Computed properties of Cs2SeI4 (I4/mmm)

This crystal was derived from K2SeI4 (I4/mmm; itself a constructed crystal) by replacing K by Cs.

How was it computed?
The geometry is from r2SCAN (our DFT code, 500 eV cutoff) under symmetry constraints. Values from the hybrid HSE06 (VASP) and PBEsol (VASP) follow a separate relaxation.

Computing times, on virtual CPUs of a shared AMD EPYC server
Method | k-points | One run
r2SCAN (our DFT code) | 4×4×4 | 43 s on 1 CPU
PBEsol (VASP) | 4×4×4 | not given
LAK (VASP) | 4×4×4 | not given
DSH (VASP) | 2×2×2 | not given
HSE06 (VASP) | 2×2×2 | not given
One run is the wall time to compute the 7-atom cell from scratch, at fixed geometry with those k-points, plus any analysis of its bands, orbitals and charges, which differs between methods. One run of DSH (VASP) leaves out the run for its permittivity. Semilocal runs correct the energies, forces and stresses of HSE06 (VASP) for a coarse k-mesh, and a single run's time leaves them out.

Spin-orbit coupling is left out of the properties listed below, though the crystal holds I. The formation energy's elemental references include the I2 molecule. The HSE06 k-mesh is coarse, which can put its gap about 0.05 eV off.

Where are the atoms?
data_Cs2SeI4
_symmetry_space_group_name_H-M 'I4/mmm'
_symmetry_Int_Tables_number 139
_cell_length_a 8.457
_cell_length_b 8.457
_cell_length_c 10.345
_cell_angle_alpha 90
_cell_angle_beta 90
_cell_angle_gamma 90
loop_
_atom_site_label
_atom_site_fract_x
_atom_site_fract_y
_atom_site_fract_z
Cs1 0 0.5 0.25
Se1 0 0 0
I1 0.237 0.237 0

What does the calculation predict?
Band gap (eV): r2SCAN gives 1.78, HSE06 gives 2.60, PBEsol gives 1.50
Formation energy (eV/atom): r2SCAN gives −1.163, HSE06 gives −1.045, PBEsol gives −1.080
Volume per atom (Å³): r2SCAN gives 52.85, HSE06 gives 54.13, PBEsol gives 49.57
Mean static permittivity: r2SCAN gives 6.8, PBEsol gives 7.3

In r2SCAN the gap is indirect; the valence edge is mainly Se p and I p; the conduction edge is mainly Se p and I p. The hybrid DSH in the program VASP disagrees on the band gap, giving 3.67 eV. LDA in our DFT code disagrees on the volume per atom, giving 45.42 Å³. r2SCAN+D4 in our DFT code has no result, as its dispersion term jumps near this geometry.

What is known of its stability?
At 0 K, r2SCAN finds no imaginary vibration at the zone centre, though LDA in our DFT code finds a vibration that is very soft or unstable.